Relaxed surfaces of MnNiO2 (R-3m)

Miller indices refer to the conventional cell with roughly a = 3.0 Å, c = 14.9 Å. A slab's termination, or an adsorbate's site, needn't be the most stable one. Unless it was free, the lattice is the bulk crystal's, which may come from another functional.

A (10-14) slab with O added as an adsorbate (Mn8Ni8O17), relaxed in r2SCAN+U with the first 8 atoms held:
33
Lattice="-6.1189 0 0 -3.0595 -6.066 0 0 0 20.803" pbc="T T F"
Mn -7.654 -4.545 5.925
Mn -4.595 -4.547 5.923
O -6.123 -2.974 5.914
O -3.064 -2.975 5.915
Ni -4.593 -1.488 6
Ni -1.534 -1.49 6
O -6.119 -0.029 5.966
O -3.06 -0.031 5.967
O -1.533 -1.439 8.041
Ni -6.126 -6.04 8.077
Ni -3.058 -6.04 8.076
O -7.652 -4.591 8.115
O -4.592 -4.594 8.106
Mn -6.118 -3.029 8.07
Mn -3.067 -3.029 8.07
O -4.592 -1.441 8.064
O -6.106 -5.991 10.228
O -3.079 -5.991 10.227
Ni -7.652 -4.54 10.234
Ni -4.592 -4.528 10.219
O -6.141 -3.047 10.229
O -3.043 -3.046 10.23
Mn -1.533 -1.455 10.17
Mn -4.593 -1.462 10.262
O -7.653 -4.497 12.332
O -4.594 -4.405 12.274
Ni -6.068 -3.06 12.294
Ni -3.119 -3.061 12.295
O -1.534 -1.84 12.361
O -4.592 -1.525 12.386
Mn -6.162 -5.953 12.497
Mn -3.022 -5.952 12.498
O -1.533 -0.846 13.482

A (10-14) slab with O2H added as an adsorbate (HMn8Ni8O18, net moment 1 μB), relaxed in r2SCAN+U with the first 8 atoms held:
35
Lattice="-6.1189 0 0 -3.0595 -6.066 0 0 0 20.803" pbc="T T F"
Mn -7.654 -4.545 5.925
Mn -4.595 -4.547 5.923
O -6.123 -2.974 5.914
O -3.064 -2.975 5.915
Ni -4.593 -1.488 6
Ni -1.534 -1.49 6
O -6.119 -0.029 5.966
O -3.06 -0.031 5.967
Ni -6.12 -6.039 8.077
Ni -3.068 -6.039 8.067
O -7.663 -4.599 8.104
O -4.582 -4.596 8.112
Mn -6.125 -3.033 8.07
Mn -3.063 -3.024 8.071
O -4.606 -1.433 8.052
O -1.524 -1.435 8.059
O -6.122 -5.981 10.191
Ni -7.65 -4.527 10.219
Ni -4.62 -4.532 10.245
O -6.136 -3.051 10.218
O -3.062 -3.06 10.216
Mn -4.576 -1.468 10.201
Mn -1.542 -1.467 10.247
O -3.071 -5.976 10.341
O -7.765 -4.489 12.262
O -4.671 -4.456 12.315
Ni -3.113 -3.06 12.27
Ni -6.089 -2.969 12.277
O -4.509 -1.58 12.291
Mn -9.115 -6.013 12.407
O -1.387 -1.438 12.372
Mn -6.115 -6.048 12.498
O -8.894 -6.054 14.266
O -7.5 -5.93 14.586
H -7.451 -4.991 14.818

A (10-14) slab with OH added as an adsorbate (HMn8Ni8O17, net moment 1 μB), relaxed in r2SCAN+U with the first 8 atoms held:
34
Lattice="-6.1189 0 0 -3.0595 -6.066 0 0 0 20.803" pbc="T T F"
Mn -7.654 -4.545 5.925
Mn -4.595 -4.547 5.923
O -6.123 -2.974 5.914
O -3.064 -2.975 5.915
Ni -4.593 -1.488 6
Ni -1.534 -1.49 6
O -6.119 -0.029 5.966
O -3.06 -0.031 5.967
O -1.534 -1.452 8.05
Ni -6.123 -6.034 8.076
Ni -3.062 -6.028 8.06
O -7.649 -4.573 8.111
O -4.595 -4.574 8.111
Mn -6.121 -3.029 8.072
Mn -3.065 -3.036 8.095
O -4.591 -1.451 8.057
O -3.067 -5.951 10.129
O -6.124 -5.993 10.189
Ni -7.638 -4.557 10.247
Mn -4.569 -1.465 10.208
Mn -1.553 -1.465 10.181
Ni -4.604 -4.548 10.254
O -6.117 -3.089 10.268
O -3.06 -3.065 10.356
Mn -3.091 -5.986 12.297
Ni -6.11 -2.976 12.271
O -1.316 -1.369 12.254
O -4.877 -1.327 12.296
O -7.729 -4.609 12.369
O -4.523 -4.575 12.39
Ni -2.988 -3.063 12.483
Mn -3.074 -0.174 12.732
O -3.008 -1.917 14.087
H -3.79 -2.037 14.632

A (10-14) slab with OH added as an adsorbate (HMn8Ni8O17, net moment 1 μB), relaxed in r2SCAN+U with the first 8 atoms held:
34
Lattice="-6.1189 0 0 -3.0595 -6.066 0 0 0 20.803" pbc="T T F"
Mn -7.654 -4.545 5.925
Mn -4.595 -4.547 5.923
O -6.123 -2.974 5.914
O -3.064 -2.975 5.915
Ni -4.593 -1.488 6
Ni -1.534 -1.49 6
O -6.119 -0.029 5.966
O -3.06 -0.031 5.967
O -4.594 -1.44 8.045
Ni -6.135 -6.026 8.076
Ni -3.056 -6.029 8.065
O -7.657 -4.585 8.1
O -4.589 -4.586 8.095
Mn -6.108 -3.043 8.062
Mn -3.076 -3.045 8.08
O -1.533 -1.445 8.147
O -6.113 -5.982 10.144
O -3.161 -6.025 10.131
O -6.105 -3.059 10.183
O -2.946 -2.98 10.226
Mn -4.564 -1.459 10.222
Mn -1.537 -1.452 10.163
Ni -7.616 -4.521 10.253
Ni -4.612 -4.537 10.257
O -1.471 -1.48 11.996
Ni -6.103 -3.022 12.237
Mn -3.041 -5.927 12.345
O -7.597 -4.457 12.327
O -4.575 -4.449 12.337
O -4.736 -1.475 12.26
Ni -3.051 -2.862 12.477
Mn -3.075 -0.039 12.745
O -2.8 -1.657 14.114
H -3.472 -1.784 14.788

A (10-14) slab with O added as an adsorbate (Mn8Ni8O17, net moment 2 μB), relaxed in r2SCAN+U with the first 8 atoms held:
33
Lattice="-6.1189 0 0 -3.0595 -6.066 0 0 0 20.803" pbc="T T F"
Mn -7.654 -4.545 5.925
Mn -4.595 -4.547 5.923
O -6.123 -2.974 5.914
O -3.064 -2.975 5.915
Ni -4.593 -1.488 6
Ni -1.534 -1.49 6
O -6.119 -0.029 5.966
O -3.06 -0.031 5.967
Ni -6.122 -6.046 8.057
Ni -3.062 -6.043 8.08
O -7.659 -4.576 8.106
O -4.585 -4.576 8.107
Mn -6.122 -3.023 8.067
Mn -3.063 -3.016 8.089
O -4.592 -1.451 8.058
O -1.532 -1.451 8.058
O -6.123 -6.015 10.13
O -3.063 -5.989 10.203
Ni -7.66 -4.558 10.204
Ni -4.586 -4.558 10.205
O -6.123 -3.041 10.244
Mn -4.608 -1.466 10.246
Mn -1.519 -1.465 10.245
O -3.062 -3.059 10.352
O -7.421 -4.627 12.238
O -4.829 -4.626 12.239
Ni -6.124 -3.057 12.267
Mn -3.063 -0.012 12.307
O -4.497 -1.431 12.421
O -1.621 -1.431 12.42
Ni -3.058 -3.037 12.452
Mn -3.061 -5.904 12.761
O -3.06 -4.265 13.995

A (10-14) slab with O2H added as an adsorbate (HMn8Ni8O18, net moment 1 μB), relaxed in r2SCAN+U with the first 8 atoms held:
35
Lattice="-6.1189 0 0 -3.0595 -6.066 0 0 0 20.803" pbc="T T F"
Mn -7.654 -4.545 5.925
Mn -4.595 -4.547 5.923
O -6.123 -2.974 5.914
O -3.064 -2.975 5.915
Ni -4.593 -1.488 6
Ni -1.534 -1.49 6
O -6.119 -0.029 5.966
O -3.06 -0.031 5.967
O -4.594 -1.44 8.045
Ni -6.134 -6.033 8.076
Ni -3.054 -6.034 8.067
O -7.653 -4.588 8.095
O -4.592 -4.588 8.094
Mn -6.107 -3.039 8.064
Mn -3.076 -3.042 8.076
O -1.532 -1.446 8.157
O -3.142 -6.024 10.137
O -6.098 -5.999 10.151
Ni -7.63 -4.522 10.228
Ni -4.605 -4.532 10.237
O -6.129 -3.038 10.19
O -2.973 -2.987 10.213
Mn -4.567 -1.471 10.245
Mn -1.533 -1.457 10.176
O -1.495 -1.476 12.017
O -7.607 -4.469 12.266
O -4.596 -4.465 12.287
Ni -6.111 -3.011 12.261
O -4.698 -1.478 12.31
Mn -3.046 -5.94 12.362
Ni -3.056 -2.947 12.449
Mn -6.139 -6.028 12.574
O -2.69 -2.534 14.306
O -2.753 -1.061 14.465
H -3.419 -0.998 15.16

A (10-14) slab with O2H added as an adsorbate (HMn8Ni8O18, net moment 1 μB), relaxed in r2SCAN+U with the first 8 atoms held:
35
Lattice="-6.1189 0 0 -3.0595 -6.066 0 0 0 20.803" pbc="T T F"
Mn -7.654 -4.545 5.925
Mn -4.595 -4.547 5.923
O -6.123 -2.974 5.914
O -3.064 -2.975 5.915
Ni -4.593 -1.488 6
Ni -1.534 -1.49 6
O -6.119 -0.029 5.966
O -3.06 -0.031 5.967
Ni -6.124 -6.043 8.058
Ni -3.063 -6.041 8.078
O -7.658 -4.575 8.106
O -4.586 -4.575 8.107
Mn -6.123 -3.024 8.07
Mn -3.063 -3.021 8.089
O -4.593 -1.453 8.057
O -1.533 -1.451 8.058
O -6.132 -6.001 10.13
O -3.063 -5.983 10.194
Ni -4.593 -4.555 10.211
Ni -7.656 -4.549 10.209
Mn -4.595 -1.477 10.236
Mn -1.523 -1.47 10.239
O -6.119 -3.043 10.263
O -3.055 -3.067 10.352
O -4.82 -4.664 12.26
O -7.495 -4.586 12.275
Ni -6.081 -3.083 12.294
Mn -3.081 -0.009 12.323
Ni -2.999 -3.059 12.423
O -4.517 -1.409 12.38
O -1.607 -1.36 12.383
Mn -3.085 -5.969 12.565
O -3.152 -3.365 14.263
O -3.094 -4.815 14.508
H -8.403 -4.875 15.031
